Relaxed structures from a DFT study of these cases:
- off-center Ar on Ti's site in TiSi2 (Fddd)
- Ar on Si's site in TiSi2 (Fddd)

They can include metastable forms and reference structures, such as a clean host or a free molecule. Learned potentials proposed many of the starting structures, and made any amorphous part.

A periodic cell (ArSi128Ti63), relaxed in r2SCAN:
192
Lattice="9.5576 8.2293 8.5228 -9.5576 -8.2293 8.5228 9.5576 -8.2293 -8.5228" pbc="T T T"
Si 8.361 -8.942 -6.391
Ti 8.364 -6.179 -6.387
Si 7.171 -9.569 -4.267
Ti 9.549 -8.234 -4.255
Si 7.17 -6.889 -4.264
Si 4.787 -5.442 -4.269
Si 9.554 -5.438 -4.266
Ti 11.952 -4.159 -4.204
Si 3.564 -13.073 -2.151
Ti 3.562 -10.293 -2.187
Si 5.984 -8.928 -2.152
Si 3.57 -7.528 -2.138
Si 8.359 -7.504 -2.123
Ti 5.977 -6.172 -2.14
Ti 10.75 -6.157 -2.136
Si 3.582 -4.841 -2.139
Si 8.367 -4.822 -2.143
Si 13.145 -4.843 -2.11
Si 5.976 -3.393 -2.14
Si 10.733 -3.386 -2.115
Ti 3.583 -2.066 -2.135
Ti 13.152 -2.075 -2.065
Si 2.361 -11.322 -0.273
Si 4.836 -9.726 -0.126
Si 4.751 -6.796 -0.055
Si 0.001 -15.128 0.01
Ti 2.366 -8.201 -0.008
Ti 7.148 -8.232 0.008
Si 9.558 -6.902 -0.001
Si 11.943 -5.461 0.001
Si 2.358 -5.425 -0.015
Si 7.179 -5.433 -0.014
Ti 4.77 -4.108 -0.004
Ti 9.55 -4.123 0.003
Ti 14.333 -4.109 -0.003
Si 2.382 -2.771 -0.003
Si 7.16 -2.776 -0.012
Si 11.929 -2.779 0.013
Si 9.527 -1.363 0.031
Si 4.778 -1.347 -0.005
Si 14.342 -1.324 0.021
Ti 2.389 -0.026 0.001
Ti 7.165 -0.008 0.002
Ti 11.954 0.007 0.041
Ti 16.725 0.003 0.006
Si 2.387 -13.767 0.051
Si 4.262 -8.495 1.766
Ar 2.014 -9.872 1.942
Si -1.158 -11.61 2.111
Ti 5.99 -10.309 2.132
Si 8.381 -8.957 2.131
Si -1.181 -8.916 2.141
Si 1.111 -7.178 2.137
Ti -1.221 -6.13 2.127
Ti 3.562 -6.124 2.129
Ti 8.385 -6.149 2.131
Si 1.174 -4.75 2.134
Si 5.976 -4.802 2.12
Si 10.757 -4.828 2.118
Si -1.203 -3.374 2.128
Si 3.573 -3.379 2.129
Si 8.352 -3.393 2.114
Si 13.145 -3.388 2.118
Ti 5.968 -2.064 2.123
Ti 10.751 -2.054 2.123
Ti 15.531 -2.052 2.133
Ti 1.19 -2.044 2.131
Si 3.581 -0.745 2.134
Si 8.353 -0.716 2.135
Si 13.148 -0.722 2.143
Si 1.184 0.723 2.134
Si 5.982 0.703 2.133
Si 10.75 0.72 2.139
Si 15.533 0.728 2.138
Ti 3.589 1.966 2.144
Ti 8.366 2.049 2.133
Ti 13.142 2.06 2.133
Si 1.195 -13.089 2.152
Si 6.185 -7.335 2.234
Si 3.853 -11.94 2.279
Ti -2.369 -12.317 4.245
Si 0.077 -10.941 4.213
Si 2.403 -7.033 4.24
Ti 11.953 -4.122 4.223
Si 9.525 -2.753 4.203
Si 14.336 -2.79 4.246
Si 7.149 -1.328 4.246
Si 11.931 -1.332 4.242
Si 4.753 -10.94 4.292
Si -2.381 -9.559 4.261
Si 7.185 -9.565 4.264
Ti -4.782 -8.223 4.263
Ti -0.011 -8.179 4.308
Ti 4.783 -8.231 4.252
Si -2.397 -6.887 4.26
Si 7.233 -6.873 4.333
Si -0.001 -5.434 4.267
Si 4.778 -5.439 4.27
Si 9.572 -5.445 4.259
Ti -2.39 -4.114 4.257
Ti 2.389 -4.108 4.268
Ti 7.165 -4.104 4.255
Si -0.006 -2.759 4.262
Si 4.772 -2.771 4.26
Si 2.38 -1.337 4.265
Ti 4.769 0.005 4.26
Ti 9.549 0.006 4.254
Ti 14.332 0.001 4.262
Si 2.372 1.317 4.273
Si 7.173 1.327 4.265
Si 11.942 1.345 4.263
Si 4.772 2.766 4.264
Si 9.56 2.778 4.264
Ti 7.169 4.109 4.264
Si 2.245 -9.564 4.548
Si 10.672 -3.394 6.262
Ti 8.337 -2.076 6.346
Ti -1.195 -10.283 6.389
Si -3.586 -8.952 6.387
Si 5.972 -8.955 6.398
Si -5.98 -7.52 6.395
Si -1.216 -7.501 6.41
Si 3.587 -7.522 6.417
Si 8.389 -7.536 6.42
Ti -3.601 -6.17 6.39
Ti 1.196 -6.187 6.38
Ti 5.967 -6.178 6.402
Ti 10.749 -6.173 6.398
Si 3.574 -4.851 6.392
Si -1.194 -4.826 6.384
Si 8.351 -4.844 6.374
Si -3.59 -3.394 6.381
Si 1.187 -3.398 6.392
Si 5.96 -3.402 6.387
Ti -1.204 -2.053 6.394
Ti 3.574 -2.066 6.391
Si 10.732 -0.754 6.384
Si 1.188 -0.72 6.395
Si 5.964 -0.732 6.387
Si 3.58 0.71 6.398
Si 8.348 0.69 6.385
Ti 10.741 2.033 6.4
Ti 5.971 2.052 6.389
Si 8.363 3.381 6.388
Si 5.983 4.822 6.395
Si 10.751 4.825 6.386
Ti 8.364 6.16 6.394
Si 1.128 -8.91 6.514
Si -4.776 -6.923 8.519
Si 0.003 -6.893 8.528
Si 4.785 -6.89 8.536
Si -2.379 -5.466 8.509
Si 2.385 -5.453 8.523
Si 7.173 -5.453 8.526
Ti -4.798 -4.133 8.53
Ti -0.003 -4.118 8.523
Ti 4.774 -4.122 8.519
Ti 9.573 -4.144 8.485
Si -2.369 -2.802 8.522
Si 2.386 -2.784 8.524
Si 7.169 -2.786 8.507
Si 9.502 -1.398 8.462
Si -0.004 -1.334 8.522
Si 4.771 -1.344 8.523
Ti 2.386 -0.006 8.526
Ti 7.16 -0.018 8.526
Si 4.777 1.333 8.526
Si 9.508 1.284 8.516
Si 7.16 2.785 8.512
Ti 9.542 4.128 8.511
Si 7.161 5.454 8.523
Si 9.553 6.888 8.522
Si -3.523 -4.913 10.644
Si 5.992 -4.82 10.649
Si 3.587 -3.393 10.649
Ti 5.988 -2.053 10.648
Si 5.966 3.397 10.648
Si 1.197 -4.836 10.653
Si -1.185 -3.405 10.661
Ti 1.195 -2.058 10.653
Si 3.589 -0.718 10.653
Si 1.2 0.721 10.658
Si 5.976 0.718 10.655
Ti 3.582 2.059 10.652
Ti 2.394 -4.114 12.781
Si 0.005 -2.783 12.785
Si 4.781 -2.774 12.774
Si 2.394 -1.336 12.78
Ti 0.006 -0.004 12.79
Si 2.391 1.334 12.786
Si 4.782 2.78 12.773
Si 1.199 -0.73 14.915

A periodic cell (ArSi127Ti64), relaxed in r2SCAN:
192
Lattice="9.5576 8.2293 8.5228 -9.5576 -8.2293 8.5228 9.5576 -8.2293 -8.5228" pbc="T T T"
Si 8.278 -9.037 -6.363
Si 4.774 -11.013 -4.255
Ti 4.776 -8.229 -4.26
Ti 9.548 -8.227 -4.254
Si 7.159 -6.891 -4.273
Si 9.544 -5.41 -4.25
Ti 11.959 -4.122 -4.263
Si 7.141 -9.576 -4.233
Si 3.598 -13.063 -2.131
Ti 3.581 -10.288 -2.126
Si 5.961 -8.948 -2.123
Si 3.58 -7.511 -2.132
Si 8.356 -7.508 -2.135
Ti 5.972 -6.173 -2.134
Ti 10.743 -6.167 -2.11
Si 3.581 -4.836 -2.132
Si 8.349 -4.834 -2.131
Si 13.152 -4.832 -2.126
Si 5.973 -3.396 -2.137
Si 10.754 -3.39 -2.132
Ti 3.579 -2.057 -2.128
Ti 13.143 -2.061 -2.126
Si 2.403 -13.64 -0.011
Si 2.389 -11.007 0.009
Si 4.777 -9.565 0.002
Ti 2.388 -8.23 0
Ti 7.167 -8.231 -0.003
Si -0.001 -6.889 0.001
Si 4.777 -6.893 -0.005
Si 9.554 -6.902 0.004
Si 2.39 -5.458 -0.003
Si 7.165 -5.455 -0.001
Si 11.951 -5.454 0.004
Ti 0.006 -4.115 0.005
Ti 4.782 -4.123 -0.006
Ti 9.559 -4.121 -0.005
Si 2.393 -2.801 -0.005
Si 7.173 -2.784 -0.007
Si 11.949 -2.783 0.001
Si 0.009 -1.335 -0.008
Si 4.806 -1.347 -0.028
Si 9.56 -1.341 -0.002
Si 14.334 -1.335 0.007
Ti 7.171 0 -0.001
Ti 11.947 -0.003 0
Ti -1.21 -14.382 2.115
Si 1.195 -12.851 2.131
Si -1.215 -11.59 2.123
Si 3.604 -11.59 2.138
Ti 5.975 -10.282 2.13
Ti 1.195 -10.242 2.131
Si 8.361 -8.95 2.126
Si -1.198 -8.942 2.129
Si 3.587 -8.942 2.132
Si 1.195 -7.504 2.131
Si 5.967 -7.514 2.118
Ti -1.194 -6.174 2.135
Ti 3.583 -6.174 2.127
Ti 8.363 -6.171 2.128
Si 1.195 -4.863 2.131
Si 5.976 -4.837 2.126
Si 10.752 -4.834 2.131
Si -1.198 -3.414 2.131
Si 3.588 -3.414 2.131
Si 8.365 -3.395 2.126
Si 13.139 -3.395 2.135
Ti 1.195 -2.107 2.131
Ti 5.974 -2.062 2.124
Ti 10.752 -2.059 2.131
Ti 15.53 -2.062 2.137
Si 3.669 -0.808 2.102
Si 8.369 -0.724 2.127
Si 13.136 -0.724 2.135
Si 5.99 0.729 2.137
Si 10.752 0.721 2.131
Si 15.514 0.729 2.124
Ar 1.195 0.807 2.131
Ti 8.367 2.057 2.132
Ti 13.137 2.057 2.13
Si 7.145 -6.87 4.233
Ti -2.391 -12.343 4.254
Si 0.001 -11.007 4.253
Si 4.79 -10.994 4.27
Si -2.387 -9.565 4.259
Si 2.397 -9.563 4.266
Si 7.17 -9.565 4.257
Ti -4.778 -8.231 4.264
Ti 0.002 -8.23 4.261
Ti 4.782 -8.222 4.26
Si -2.387 -6.893 4.266
Si 2.391 -6.889 4.261
Si -4.776 -5.455 4.262
Si 0 -5.458 4.264
Si 9.553 -5.454 4.258
Si 4.77 -5.448 4.258
Ti -2.393 -4.123 4.268
Ti 2.383 -4.115 4.257
Ti 7.165 -4.113 4.257
Ti 11.945 -4.121 4.266
Si -0.004 -2.801 4.266
Si 4.778 -2.785 4.259
Si 9.556 -2.783 4.26
Si 2.38 -1.335 4.27
Si 7.171 -1.335 4.254
Si 11.945 -1.341 4.264
Ti 4.782 0.008 4.267
Ti 9.558 -0.003 4.261
Si 7.18 1.337 4.267
Si 11.945 1.335 4.261
Si 4.844 2.828 4.252
Si 9.562 2.78 4.261
Si 14.325 2.776 4.266
Ti 11.947 4.114 4.261
Si 2.646 1.458 4.516
Si 8.285 -7.578 6.295
Ti -1.191 -10.288 6.387
Si 1.194 -8.953 6.394
Si 5.961 -8.957 6.391
Si -3.571 -8.948 6.384
Si -5.967 -7.508 6.396
Si -1.191 -7.511 6.393
Si 3.578 -7.511 6.39
Ti -3.582 -6.173 6.395
Ti 1.195 -6.175 6.394
Ti 5.959 -6.171 6.382
Ti 10.762 -6.167 6.372
Si -1.192 -4.836 6.394
Si 3.577 -4.839 6.389
Si 8.352 -4.832 6.387
Si -3.584 -3.396 6.398
Si 1.194 -3.393 6.393
Si 5.963 -3.389 6.383
Si 10.751 -3.39 6.393
Ti -1.19 -2.057 6.39
Ti 3.583 -2.057 6.388
Ti 8.362 -2.061 6.388
Si 1.197 -0.716 6.398
Si 5.986 -0.728 6.393
Si 10.753 -0.724 6.39
Si 8.369 0.719 6.394
Ti 5.988 2.058 6.402
Ti 10.752 2.054 6.391
Si 8.37 3.391 6.395
Si 5.984 4.84 6.401
Si 10.753 4.836 6.391
Ti 8.364 6.172 6.396
Si 3.662 0.652 6.49
Si 9.301 -6.771 8.268
Ti -7.159 -8.227 8.516
Ti 7.165 -8.222 8.518
Si -4.77 -6.891 8.535
Si 0.002 -6.895 8.524
Si 4.767 -6.893 8.518
Si -2.378 -5.454 8.518
Si 2.385 -5.449 8.524
Si 7.103 -5.401 8.533
Ti -4.777 -4.114 8.531
Ti 0 -4.115 8.523
Ti 4.77 -4.108 8.519
Ti 9.546 -4.122 8.525
Si -2.386 -2.778 8.524
Si 2.385 -2.781 8.522
Si 7.157 -2.765 8.514
Si -0.003 -1.341 8.523
Si 4.777 -1.335 8.528
Si 9.55 -1.333 8.518
Ti 2.384 -0.006 8.542
Ti 7.165 0.007 8.524
Si 7.177 2.781 8.526
Ti 4.782 4.117 8.527
Si 7.169 5.444 8.525
Si 4.802 1.36 8.551
Si -3.551 -4.819 10.642
Ti -5.958 -6.153 10.67
Si 1.195 -4.838 10.654
Si 5.94 -4.819 10.665
Si -1.188 -3.389 10.654
Si 3.577 -3.389 10.653
Ti 1.195 -2.054 10.654
Ti 5.972 -2.053 10.654
Si 3.586 -0.721 10.658
Si 1.195 0.728 10.654
Si 5.98 0.715 10.666
Ti 3.584 2.058 10.656
Si 5.971 3.392 10.658
Ti -2.38 -4.108 12.788
Si 0.004 -2.781 12.785
Si 4.775 -2.778 12.783
Si 2.392 -1.341 12.784
Ti 0.006 -0.006 12.765
Si 2.393 1.328 12.78
Si 1.193 -0.716 14.909
